Relaxed surfaces of CuIn2AsF14 (P-1)

Miller indices refer to the conventional cell with roughly a = 5.4 Å, b = 5.2 Å, c = 18.0 Å, alpha = 89.3°, beta = 94.8°, gamma = 89.6°. A slab's termination, or an adsorbate's site, needn't be the most stable one. Unless it was free, the lattice is the bulk crystal's, which may come from another functional.

A (001) slab (2 As, 2 Cu, 28 F and 4 In atoms), relaxed in r2SCAN+rVV10:
36
Lattice="5.2373 0 0 0.0535 5.4361 0 0 0 30.6983" pbc="T T F"
F 4.008 4.876 7.251
F 2.914 1.771 7.357
F 5.214 1.366 8.209
As 3.681 0.665 8.371
F 2.275 5.433 8.942
F 4.519 4.989 9.687
F 3.491 1.898 9.795
F 1.729 4.006 11.131
F 0.864 1.345 11.171
In 2.627 2.251 11.684
In 5.256 5.008 11.662
F 4.393 3.213 12.14
F 3.426 0.451 12.254
F 1.99 2.703 13.615
F 0.691 5.383 13.604
F 3.996 1.414 14.906
F 3.917 4.131 14.931
Cu 0 0 15.349
Cu 2.645 2.718 15.349
F 1.374 1.306 15.767
F 1.295 4.022 15.793
F 4.599 0.053 17.094
F 3.3 2.734 17.084
F 1.865 4.985 18.445
F 0.898 2.223 18.558
In 0.035 0.428 19.037
In 2.664 3.185 19.014
F 4.427 4.091 19.528
F 3.562 1.431 19.568
F 1.8 3.538 20.903
F 0.771 0.447 21.012
F 3.016 0.003 21.757
As 1.609 4.771 22.327
F 0.077 4.07 22.489
F 2.376 3.665 23.341
F 1.282 0.561 23.448

A (001) slab (4 As, 4 Cu, 56 F and 8 In atoms), relaxed in r2SCAN+rVV10 with the first 42 atoms held:
72
Lattice="5.2373 0 0 0.0535 5.4361 0 0 0 48.8097" pbc="T T F"
F 3.988 1.406 14.931
F 3.926 4.12 14.968
Cu 0 0 15.349
Cu 2.645 2.718 15.349
F 1.365 1.316 15.73
F 1.303 4.031 15.768
F 4.648 0.058 17.106
F 3.242 2.706 17.104
F 1.856 4.879 18.503
F 0.912 2.138 18.656
In 0.04 0.346 19.074
In 2.675 3.092 19.074
F 4.438 4.009 19.518
F 3.568 1.336 19.618
F 0.772 0.328 21.049
F 1.979 3.51 21.015
F 2.899 0.024 22.101
F 5.252 3.849 22.332
As 1.493 4.664 22.425
F 0.902 0.373 23.528
F 2.179 3.573 23.503
F 3.478 0.374 25.306
F 4.755 3.574 25.281
As 4.217 4.72 26.385
F 0.405 0.098 26.478
F 2.758 3.923 26.709
F 3.679 0.437 27.795
F 4.885 3.62 27.761
F 2.089 2.612 29.192
F 1.273 5.374 29.292
In 2.982 0.855 29.736
In 0.379 3.602 29.736
F 4.745 1.809 30.153
F 3.855 4.505 30.306
F 2.416 1.241 31.706
F 1.009 3.89 31.704
F 4.408 5.353 33.042
F 4.292 2.632 33.079
Cu 3.012 1.229 33.461
Cu 0.42 3.947 33.461
F 1.785 5.263 33.842
F 1.669 2.542 33.879
F 4.015 4.888 7.235
F 2.92 1.782 7.344
F 5.219 1.378 8.196
As 3.686 0.676 8.357
F 2.227 0.007 8.927
F 4.525 4.999 9.672
F 3.495 1.907 9.782
F 1.732 4.013 11.117
F 0.868 1.352 11.161
In 5.258 5.015 11.647
In 2.632 2.26 11.672
F 4.399 3.219 12.126
F 3.427 0.457 12.24
F 2.016 2.719 13.604
F 0.67 5.386 13.596
F 3.641 1.229 35.205
F 5.04 3.997 35.214
F 2.23 3.49 36.57
F 1.258 0.728 36.684
In 3.025 1.688 37.138
In 0.453 4.368 37.163
F 4.789 2.595 37.649
F 3.978 5.371 37.692
F 2.162 2.04 39.027
F 1.186 4.385 39.138
F 3.431 3.941 39.883
As 1.971 3.271 40.453
F 0.438 2.569 40.613
F 2.738 2.165 41.466
F 1.696 4.496 41.575
